Relaxed structures: Pm-3m LaPd3(100) on Pm-3m TiRu(110)

3 cells of LaPd3(100) on 4 of TiRu(110), with [011] along [001]; the film is strained by +3.6% and −2.4% in the plane and −0.5% along its normal. The learned potential PET-MAD placed the film on the substrate, for up to three pairs of terminations. DFT then relaxed up to 6 Å on each side of the interface, with the rest of the substrate held and the rest of the film rigid, and the same atoms of each slab alone.

The interface (9 La, 27 Pd, 24 Ru and 24 Ti atoms), relaxed in r2SCAN+rVV10:
84
Lattice="-6.1272 0 0 -3.0636 -8.6652 0 0 0 38.4" pbc="T T F"
Ti -6.122 -6.498 7.438
Ti -3.058 -6.498 7.438
Ti -6.122 -2.166 7.438
Ti -3.058 -2.166 7.438
Ru -7.65 -4.335 7.605
Ru -4.587 -4.335 7.605
Ru -4.587 -0.003 7.605
Ru -1.523 -0.003 7.605
Ru -7.657 -6.5 9.633
Ru -4.593 -6.5 9.633
Ti -6.123 -4.333 9.566
Ti -3.059 -4.333 9.566
Ru -4.593 -2.167 9.633
Ru -1.529 -2.167 9.633
Ti -6.123 -0.001 9.566
Ti -3.059 -0.001 9.566
Ti -6.129 -6.5 11.778
Ti -3.065 -6.5 11.778
Ru -7.658 -4.333 11.803
Ru -4.594 -4.333 11.803
Ti -6.129 -2.167 11.778
Ti -3.065 -2.167 11.778
Ru -4.594 -0.001 11.803
Ru -1.531 -0.001 11.803
Ru -7.66 -6.499 13.929
Ru -4.595 -6.499 13.929
Ru -4.596 -2.167 13.924
Ru -1.532 -2.167 13.924
Ti -6.127 -8.658 13.954
Ti -3.063 -8.655 13.957
Ti -6.127 -4.34 13.954
Ti -3.064 -4.343 13.957
Ti -6.127 -6.499 16.143
Ru -4.593 -4.327 16.085
Ru -1.534 -4.325 16.087
Ti -6.127 -2.163 16.102
Ti -3.064 -2.169 16.101
Ru -4.598 -0.006 16.085
Ru -1.529 -0.008 16.087
Ti -3.064 -6.499 16.156
Ru -7.672 -6.5 18.133
Ru -4.583 -6.497 18.133
Ru -4.595 -2.166 18.124
Ru -1.532 -2.166 18.138
Ti -6.128 -8.663 18.3
Ti -6.127 -4.334 18.3
Ti -3.064 -4.296 18.397
Ti -6.127 -0.036 18.398
Pd -6.109 -2.686 20.32
Pd -3.082 -1.644 20.32
Pd -7.654 -7.93 20.443
Pd -4.615 -7.946 20.439
Pd -4.598 -5.065 20.442
Pd -7.641 -5.048 20.438
La -3.061 -3.531 22.446
La -6.13 -0.796 22.445
Pd -3.063 -6.496 22.519
La -6.127 -6.495 22.587
Pd -6.128 -3.683 22.815
Pd -3.062 -0.643 22.814
Pd -7.724 -7.928 24.644
Pd -4.526 -7.925 24.638
Pd -7.728 -5.066 24.638
Pd -4.53 -5.065 24.645
Pd -4.595 -2.163 24.652
Pd -1.532 -2.163 24.66
La -6.129 -6.496 26.701
Pd -3.061 -6.495 26.714
Pd -6.125 -3.607 26.714
La -3.066 -3.608 26.701
La -6.129 -0.72 26.701
Pd -3.061 -0.718 26.714
Pd -7.655 -7.941 28.815
Pd -4.59 -7.937 28.815
Pd -4.591 -5.052 28.815
Pd -7.654 -5.049 28.815
Pd -4.59 -2.161 28.815
Pd -1.528 -2.164 28.815
Pd -3.056 -6.494 30.614
Pd -6.12 -3.605 30.614
Pd -3.056 -0.717 30.614
La -6.121 -6.49 31.004
La -3.057 -3.601 31.004
La -6.121 -0.713 31.004

The strained slab of Pm-3m LaPd3(100) alone (9 La and 27 Pd atoms), relaxed in r2SCAN+rVV10:
36
Lattice="-6.1272 0 0 -3.0636 -8.6652 0 0 0 24" pbc="T T F"
Pd -8.195 -7.434 6.725
Pd -4.052 -5.508 6.731
Pd -5.375 -3.215 6.717
Pd -3.798 -1.054 6.714
Pd -4.754 -8.115 6.897
Pd -7.474 -4.832 6.885
La -3.1 -3.527 8.632
La -6.081 -0.791 8.63
La -6.136 -6.489 8.735
Pd -3.071 -6.494 9.083
Pd -6.186 -3.629 9.181
Pd -2.997 -0.688 9.185
Pd -7.689 -7.936 10.976
Pd -4.549 -7.928 10.982
Pd -7.705 -5.056 10.98
Pd -4.568 -5.049 10.977
Pd -4.594 -2.16 10.969
Pd -1.53 -2.161 10.994
La -6.13 -6.494 12.999
Pd -3.062 -6.493 13.013
Pd -6.125 -3.605 13.013
La -3.066 -3.606 12.999
La -6.13 -0.718 12.999
Pd -3.062 -0.716 13.013
Pd -7.655 -7.939 15.114
Pd -4.59 -7.935 15.114
Pd -4.592 -5.05 15.114
Pd -7.654 -5.047 15.114
Pd -4.59 -2.159 15.114
Pd -1.528 -2.162 15.114
Pd -3.056 -6.492 16.913
Pd -6.12 -3.603 16.913
Pd -3.056 -0.715 16.913
La -6.121 -6.488 17.303
La -3.057 -3.599 17.303
La -6.121 -0.711 17.303

The interface (9 La, 27 Pd, 24 Ru and 24 Ti atoms), relaxed in r2SCAN+rVV10:
84
Lattice="-6.1272 0 0 -3.0636 -8.6652 0 0 0 38.4" pbc="T T F"
Ti -6.122 -6.498 7.378
Ti -3.058 -6.498 7.378
Ti -6.122 -2.166 7.378
Ti -3.058 -2.166 7.378
Ru -7.65 -4.335 7.544
Ru -4.587 -4.335 7.544
Ru -4.587 -0.003 7.544
Ru -1.523 -0.003 7.544
Ti -6.123 -4.333 9.506
Ti -3.059 -4.333 9.506
Ti -6.123 -0.001 9.506
Ti -3.059 -0.001 9.506
Ru -7.657 -6.5 9.573
Ru -4.593 -6.5 9.573
Ru -4.593 -2.167 9.573
Ru -1.529 -2.167 9.573
Ti -6.129 -6.5 11.718
Ti -3.065 -6.5 11.718
Ru -7.658 -4.333 11.743
Ru -4.594 -4.333 11.743
Ti -6.129 -2.167 11.718
Ti -3.065 -2.167 11.718
Ru -4.594 -0.001 11.743
Ru -1.531 -0.001 11.743
Ru -7.663 -6.497 13.884
Ru -4.599 -6.495 13.879
Ti -6.13 -4.333 13.889
Ti -3.066 -4.333 13.888
Ru -4.598 -2.169 13.884
Ru -1.535 -2.171 13.879
Ti -3.065 0.001 13.881
Ti -0.004 -0.001 13.881
Ru -4.601 0 16.016
Ru -1.538 0 16.033
Ti -6.14 -6.492 16.069
Ti -3.064 -6.493 16.067
Ru -4.601 -4.333 16.059
Ru -1.539 -4.333 16.059
Ti -6.127 -2.173 16.066
Ti -3.076 -2.173 16.068
Ru -4.601 -6.478 18.084
Ru -1.541 -2.187 18.08
Ti -6.15 -8.663 18.19
Ru -7.667 -6.55 18.15
Ru -4.606 -2.116 18.151
Ti -0.003 -0.003 18.182
Ti -6.141 -4.322 18.261
Ti -3.077 -4.343 18.259
Pd -4.634 -8.655 20.539
Pd -7.737 -5.663 20.787
Pd -4.667 -2.982 20.79
La -7.71 -8.654 20.877
La -4.678 -5.822 20.855
La -1.602 -2.823 20.852
Pd -6.204 -7.218 22.875
Pd -3.122 -7.216 22.86
Pd -6.2 -4.323 22.891
Pd -3.134 -4.322 22.89
Pd -6.183 -1.429 22.866
Pd -3.137 -1.426 22.867
Pd -4.665 -8.655 24.94
Pd -7.73 -5.77 24.942
Pd -4.666 -2.874 24.941
La -7.733 -8.655 24.991
La -4.664 -5.766 24.986
La -1.602 -2.879 24.985
Pd -6.199 -7.211 27.013
Pd -3.134 -7.21 27.012
Pd -6.197 -4.321 27.012
Pd -3.135 -4.322 27.013
Pd -6.199 -1.434 27.013
Pd -3.134 -1.433 27.012
Pd -4.666 -8.654 29.054
Pd -7.729 -5.765 29.054
Pd -4.666 -2.877 29.054
La -7.728 -8.655 29.16
La -4.664 -5.767 29.16
La -1.601 -2.878 29.16
Pd -6.199 -7.211 31.062
Pd -3.133 -7.208 31.062
Pd -6.196 -4.32 31.062
Pd -3.135 -4.322 31.062
Pd -6.199 -1.434 31.062
Pd -3.133 -1.431 31.062

The strained slab of Pm-3m LaPd3(100) alone (9 La and 27 Pd atoms), relaxed in r2SCAN+rVV10:
36
Lattice="-6.1272 0 0 -3.0636 -8.6652 0 0 0 24" pbc="T T F"
La -7.749 -8.651 6.847
La -4.685 -5.762 6.847
La -1.622 -2.874 6.847
Pd -4.685 -8.652 7.217
Pd -7.748 -5.764 7.217
Pd -4.685 -2.875 7.217
Pd -6.217 -7.208 9.017
Pd -3.154 -7.208 9.014
Pd -6.217 -4.319 9.014
Pd -3.153 -4.32 9.017
Pd -6.217 -1.431 9.017
Pd -3.154 -1.431 9.014
La -7.75 -8.653 11.116
Pd -4.686 -8.652 11.09
Pd -7.75 -5.764 11.09
La -4.686 -5.764 11.116
Pd -4.686 -2.875 11.09
La -1.623 -2.876 11.116
Pd -6.219 -7.208 13.145
Pd -3.154 -7.207 13.143
Pd -6.217 -4.318 13.143
Pd -3.156 -4.32 13.145
Pd -6.219 -1.431 13.145
Pd -3.154 -1.43 13.143
Pd -4.686 -8.651 15.186
Pd -7.75 -5.763 15.186
Pd -4.686 -2.874 15.186
La -7.748 -8.652 15.292
La -4.685 -5.764 15.292
La -1.621 -2.876 15.292
Pd -6.219 -7.208 17.194
Pd -3.153 -7.205 17.195
Pd -6.217 -4.317 17.195
Pd -3.156 -4.319 17.194
Pd -6.219 -1.431 17.194
Pd -3.153 -1.429 17.195
